Relaxed point defects in SbNaO2 (C2/c)

Each is one defect in a periodic cell, named by the atoms that it adds and removes. Nearby atoms may have rearranged, and its site needn't be the most stable one. Unless it was free, the lattice is the bulk crystal's, which may come from another functional.

Sb in place of one Na atom (Na31O64Sb33, charge +3, atomic moments summing to 0.8 μB), loosely relaxed in r2SCAN+rVV10:
128
Lattice="10.9834 0 -0.016 3.6948 0 11.5998 1.8474 -16.1751 5.7999" pbc="T T T"
Na 2.523 -2.787 1.441
Na 8.014 -2.783 1.446
Na 5.267 -1.009 1.445
Na 10.758 -1.029 1.433
O 6.3 -6.019 2.647
O 11.794 -5.987 2.648
O 3.508 -5.272 2.639
O 8.995 -5.265 2.625
O 1.13 -2.307 3.184
O 6.617 -2.281 3.171
O 3.868 -1.432 3.18
O 9.361 -1.42 3.171
Sb 7.661 -11.404 4.298
Sb 4.993 -9.67 4.283
Na 4.782 -6.3 4.325
Na 10.296 -6.252 4.33
Na 7.548 -4.708 4.322
Na 2.056 -4.616 4.29
Sb 4.836 -2.71 4.336
Sb 10.312 -2.713 4.327
Sb 2.081 -1.026 4.349
Sb 7.575 -1.009 4.34
Sb 2.099 -11.447 4.373
Sb 10.305 -9.557 4.406
O 5.871 -10.908 5.51
O 3.041 -2.295 5.523
O 8.529 -2.283 5.515
O 5.781 -1.426 5.512
O 11.266 -1.437 5.502
O 8.65 -10.217 5.554
O 11.371 -10.657 5.826
O 2.992 -10.354 5.818
O 6.126 -5.323 6.037
O 11.576 -5.115 6.04
O 6.165 -14.741 6.064
O 11.654 -14.737 6.059
O 3.421 -13.854 6.094
O 8.914 -13.872 6.091
O 8.821 -5.994 6.054
O 3.309 -5.923 6.064
Sb 4.369 -15.181 7.232
Sb 7.113 -13.481 7.249
Sb 12.607 -13.485 7.24
Na 4.472 -11.639 7.236
Na 9.754 -11.639 7.238
Na 7.113 -9.856 7.236
Sb 12.603 -9.715 7.23
Sb 7.113 -6.548 7.246
Sb 12.605 -6.264 7.236
Sb 4.459 -4.752 7.228
Na 12.605 -2.69 7.238
Na 7.115 -2.628 7.24
Na 4.359 -0.986 7.237
Sb 9.86 -15.176 7.254
Sb 9.768 -4.754 7.265
Na 9.865 -0.989 7.25
O 8.068 -14.741 8.428
O 13.56 -14.744 8.413
O 5.317 -13.886 8.403
O 10.811 -13.86 8.4
O 5.408 -5.992 8.438
O 10.919 -5.927 8.428
O 13.635 -5.118 8.435
O 8.102 -5.327 8.455
O 2.853 -10.654 8.65
O 11.232 -10.356 8.66
O 5.574 -10.218 8.921
O 8.356 -10.904 8.966
O 5.699 -2.283 8.966
O 11.185 -2.291 8.963
O 2.959 -1.434 8.984
O 8.445 -1.425 8.974
Na 12.144 -15.298 10.137
Na 9.385 -13.539 10.138
Sb 12.127 -11.448 10.105
Sb 3.921 -9.557 10.071
Sb 9.392 -2.71 10.147
Sb 6.651 -1.011 10.146
Sb 12.145 -1.025 10.139
Na 6.678 -15.302 10.154
Na 3.933 -13.706 10.163
Sb 6.566 -11.401 10.179
Sb 9.236 -9.668 10.194
Na 3.936 -6.252 10.161
Na 9.444 -6.309 10.165
Na 6.685 -4.711 10.172
Na 12.175 -4.618 10.2
Sb 3.914 -2.715 10.154
O 10.414 -10.939 11.169
O 13.191 -10.177 11.166
O 4.869 -10.77 11.328
O 7.61 -2.285 11.313
O 13.096 -2.312 11.298
O 4.865 -1.425 11.312
O 10.357 -1.433 11.307
O 7.677 -10.191 11.387
O 7.931 -6.025 11.847
O 13.42 -5.992 11.829
O 10.722 -5.275 11.849
O 5.276 -14.755 11.883
O 10.745 -14.694 11.85
O 13.504 -13.885 11.876
O 7.999 -13.827 11.898
O 5.235 -5.266 11.866
Sb 14.452 -15.187 13.036
Sb 8.959 -15.133 13.044
Sb 11.722 -13.463 13.04
Na 8.959 -11.604 13.037
Na 14.452 -11.497 13.032
Na 11.758 -9.767 12.976
Sb 11.714 -6.508 13.037
Sb 8.962 -4.817 13.044
Sb 14.453 -4.797 13.036
Sb 6.198 -13.461 13.052
Na 6.163 -9.774 13.102
Sb 6.21 -6.508 13.057
O 12.648 -14.754 14.208
O 7.178 -14.691 14.242
O 15.402 -13.888 14.197
O 9.922 -13.83 14.192
O 13.052 -10.771 14.749
O 10.245 -10.196 14.688
O 7.506 -10.937 14.909
O 15.712 -10.177 14.895
Na 11.243 -15.302 15.937
Na 13.994 -13.703 15.928
Na 5.776 -15.301 15.953
Na 8.544 -13.541 15.957

One Na vacancy (Na71O144Sb72, charge -1), relaxed in r2SCAN+rVV10:
287
Lattice="2.6954 0 -17.4116 -17.3736 0 5.8279 -7.3391 16.1751 -5.7919" pbc="T T T"
Na -4.85 15.253 -21.643
O -6.302 14.501 -20.087
O -9.031 13.911 -20.05
O -11.772 14.729 -20.02
Na -5.316 9.785 -18.852
Sb -7.955 15.139 -18.918
Na -8.059 11.418 -18.843
Sb -5.317 13.312 -18.847
Sb -10.769 13.492 -18.84
Sb -13.545 15.163 -18.837
O -4.322 5.271 -17.657
O -1.536 6.002 -17.651
O -7.1 13.825 -17.702
O -12.584 13.905 -17.657
O -15.347 14.733 -17.652
O -9.821 14.794 -17.7
O 1.503 1.55 -17.228
O -12.298 10.189 -17.15
O -6.808 10.128 -17.146
O -4.014 10.839 -17.14
O -9.502 10.864 -17.137
Na -5.788 15.255 -16.052
Sb -0.22 1.049 -16.013
Sb -2.991 2.672 -15.973
Na -3.025 6.372 -15.955
Na -8.509 13.487 -15.966
Na -11.251 15.231 -15.954
Na -5.753 4.702 -15.944
Na -0.259 4.737 -15.905
Na -8.504 6.338 -15.942
Sb -8.524 9.623 -15.941
Sb -3.011 9.631 -15.938
Sb -14.003 9.668 -15.938
Sb -5.775 11.323 -15.939
Sb -16.761 11.367 -15.927
Sb -11.247 11.37 -15.947
Na -19.503 13.489 -15.901
Na -14.01 13.456 -15.937
Na -16.759 15.234 -15.921
O 0.575 2.543 -15.003
O -2.049 1.357 -14.836
O -4.782 2.286 -14.777
O -4.724 10.144 -14.731
O -15.71 10.185 -14.724
O -10.224 10.17 -14.736
O -7.517 10.835 -14.741
O -18.505 10.86 -14.733
O -13.009 10.901 -14.748
O -1.728 5.39 -14.269
O -4.509 5.969 -14.263
O -12.696 5.296 -14.232
O -7.205 5.268 -14.234
O -15.493 6.006 -14.239
O -9.993 6.001 -14.242
O -20.911 13.824 -14.165
O -15.428 13.909 -14.216
O -9.91 13.886 -14.222
O -12.664 14.729 -14.223
O -7.149 14.724 -14.231
O -18.189 14.792 -14.172
Sb -3.409 4.805 -13.075
Na -11.712 9.818 -13.051
Sb -6.213 13.436 -13.059
Sb -11.707 13.456 -13.053
Na -8.938 0.99 -13.029
Na -3.399 0.96 -13.032
Na -0.462 2.444 -12.999
Na -11.684 2.773 -13.04
Na -6.185 2.769 -13.031
Sb -14.452 4.815 -13.036
Sb -8.96 4.801 -13.039
Sb -17.2 6.523 -13.025
Sb -11.703 6.524 -13.033
Sb -6.192 6.483 -13.037
Na -17.196 9.813 -13.025
Na -6.216 9.786 -13.036
Na -19.947 11.418 -13.026
Na -8.954 11.445 -13.042
Na -14.461 11.469 -13.041
Sb -17.241 13.494 -13.03
Sb -20.054 15.141 -12.954
Sb -14.463 15.163 -13.036
Sb -8.953 15.159 -13.049
O -5.207 5.231 -11.864
O -13.503 13.873 -11.879
O -8.012 13.871 -11.883
O -16.239 14.734 -11.852
O -10.754 14.732 -11.878
O -16.211 5.284 -11.837
O -10.72 5.284 -11.842
O -13.418 6.012 -11.834
O -7.914 5.971 -11.826
O -2.422 6.016 -11.848
O -18.98 13.912 -11.822
O -21.708 14.507 -11.783
O -13.09 2.276 -11.371
O -10.346 1.428 -11.313
O -4.857 1.452 -11.328
O -7.62 2.335 -11.295
O -2.064 2.255 -11.317
O -18.681 10.163 -11.327
O -13.197 10.177 -11.348
O -7.704 10.167 -11.348
O -15.895 10.897 -11.325
O -10.403 10.882 -11.336
O -4.914 10.881 -11.338
O 0.69 1.354 -11.203
Sb -12.189 0.983 -10.187
Sb -3.877 2.718 -10.165
Sb -14.889 2.752 -10.169
Na -1.158 4.734 -10.172
Na -3.918 6.33 -10.163
Na -14.922 13.424 -10.152
Sb -1.135 0.989 -10.1
Sb -6.663 1.052 -10.139
Sb -9.45 2.716 -10.12
Na -12.168 4.734 -10.114
Na -6.662 4.673 -10.14
Na -9.402 6.325 -10.128
Na -14.906 6.373 -10.144
Sb -9.414 9.644 -10.145
Sb -3.919 9.649 -10.147
Sb -14.904 9.658 -10.137
Sb -17.65 11.366 -10.13
Sb -12.155 11.364 -10.144
Sb -6.668 11.357 -10.141
Na -20.398 13.37 -10.108
Na -9.413 13.423 -10.148
Na -17.681 15.233 -10.138
Na -12.158 15.183 -10.14
Na -6.67 15.178 -10.139
O -14.014 1.351 -9.085
O -2.976 1.436 -8.97
O -8.465 1.458 -8.952
O -11.259 2.25 -8.97
O -5.707 2.341 -8.988
O -0.232 2.283 -8.918
O -16.609 10.183 -8.921
O -11.119 10.177 -8.934
O -5.628 10.166 -8.938
O -19.407 10.891 -8.933
O -13.909 10.889 -8.945
O -8.42 10.873 -8.948
O -5.412 5.976 -8.461
O -8.119 5.231 -8.419
O -2.605 5.288 -8.446
O -13.612 5.351 -8.433
O -10.904 6.012 -8.442
O -16.391 6.053 -8.433
O -21.784 13.833 -8.367
O -16.313 13.872 -8.4
O -10.825 13.889 -8.42
O -19.061 14.725 -8.395
O -13.567 14.712 -8.413
O -8.07 14.702 -8.416
Na -4.388 0.994 -7.256
Na -12.853 2.447 -7.291
Na -7.148 2.777 -7.25
Sb -4.366 4.804 -7.25
Na -9.912 0.959 -7.245
Na -1.64 2.769 -7.245
Sb -9.917 4.807 -7.208
Sb -15.351 4.856 -7.23
Sb -7.135 6.484 -7.248
Sb -18.087 6.579 -7.222
Sb -12.613 6.577 -7.244
Na -18.1 9.836 -7.219
Na -12.607 9.831 -7.236
Na -7.122 9.779 -7.248
Na -20.856 11.445 -7.228
Na -15.35 11.45 -7.23
Na -9.862 11.441 -7.246
Sb -18.103 13.45 -7.225
Sb -12.606 13.448 -7.233
Sb -7.123 13.436 -7.222
Sb -20.853 15.148 -7.221
Sb -9.857 15.149 -7.241
Sb -15.353 15.151 -7.235
O -6.122 5.267 -6.053
O -8.925 13.84 -6.089
O -14.397 13.874 -6.065
O -17.141 14.723 -6.054
O -11.652 14.73 -6.067
O -17.088 5.358 -6.027
O -11.6 5.392 -6.019
O -8.82 5.973 -6.022
O -3.335 6.005 -6.047
O -14.309 6.055 -6.032
O -19.882 13.895 -6.037
O -22.639 14.702 -6.041
O -8.61 10.146 -5.555
O -0.273 1.446 -5.521
O -5.785 1.485 -5.538
O -8.543 2.283 -5.504
O -3.025 2.28 -5.526
O -19.587 10.185 -5.527
O -14.097 10.184 -5.537
O -5.815 10.835 -5.546
O -16.794 10.902 -5.515
O -11.299 10.894 -5.524
O -11.274 1.356 -5.445
O -13.897 2.547 -5.284
Sb -2.067 1.008 -4.355
Na -13.07 4.735 -4.389
Na -2.073 4.736 -4.354
Na -4.823 6.345 -4.351
Sb -7.556 11.325 -4.35
Na -10.311 13.365 -4.354
Sb -7.555 1.021 -4.345
Sb -13.105 1.052 -4.27
Sb -10.332 2.672 -4.309
Sb -4.808 2.725 -4.349
Sb -15.807 2.757 -4.295
Na -7.571 4.715 -4.336
Na -15.793 6.378 -4.324
Na -10.307 6.37 -4.32
Sb -10.32 9.634 -4.348
Sb -4.808 9.621 -4.346
Sb -15.805 9.662 -4.326
Sb -18.552 11.374 -4.318
Sb -13.058 11.366 -4.326
Na -21.298 13.428 -4.313
Na -15.791 13.435 -4.323
Na -18.546 15.197 -4.324
Na -13.028 15.227 -4.31
O -3.869 1.418 -3.196
O -6.596 2.302 -3.178
O -1.127 2.303 -3.192
O -9.309 1.443 -3.14
O -14.828 1.558 -3.06
O -6.523 10.132 -3.142
O -17.51 10.185 -3.116
O -12.024 10.166 -3.129
O -9.316 10.844 -3.147
O -20.304 10.885 -3.125
O -14.81 10.891 -3.132
O -12.021 2.154 -3.045
O -14.492 5.291 -2.624
O -9.006 5.273 -2.627
O -3.511 5.293 -2.64
O -17.283 6.017 -2.626
O -11.792 5.996 -2.634
O -6.308 5.987 -2.649
O -22.697 13.869 -2.575
O -17.203 13.875 -2.583
O -19.952 14.732 -2.584
Na -5.281 0.953 -1.462
Na -2.537 2.756 -1.466
Na -16.254 0.998 -1.421
Na -10.738 0.956 -1.404
Na -8.007 2.741 -1.435
Na -13.486 2.761 -1.404
Sb -16.25 4.82 -1.424
Sb -10.76 4.799 -1.433
Sb -5.262 4.806 -1.442
Sb -18.998 6.529 -1.427
Sb -13.498 6.52 -1.431
Sb -8.013 6.505 -1.434
Na -18.993 9.819 -1.424
Na -13.51 9.811 -1.428
Na -21.751 11.441 -1.415
Na -16.243 11.479 -1.423
Sb -18.999 13.457 -1.408
Sb -21.752 15.158 -1.412
O -18.006 5.302 -0.228
O -12.515 5.28 -0.237
O -15.209 6.009 -0.219
O -9.717 5.981 -0.224
O -20.795 13.887 -0.238
O -23.558 14.727 -0.227
O -3.999 2.153 0.175
O -12.152 1.418 0.322
O -6.71 1.442 0.272
O -14.896 2.307 0.317
O -9.422 2.303 0.307
O -20.48 10.168 0.275
O -17.694 10.902 0.285
Sb -13.958 1.012 1.482
Sb -8.463 1.023 1.476
Sb -16.7 2.73 1.475
Sb -11.213 2.726 1.476
Na -13.957 4.733 1.474
Na -16.7 6.369 1.483
O -15.748 1.451 2.645
O -10.237 1.486 2.666
O -12.996 2.28 2.653
Na -17.135 0.984 4.368
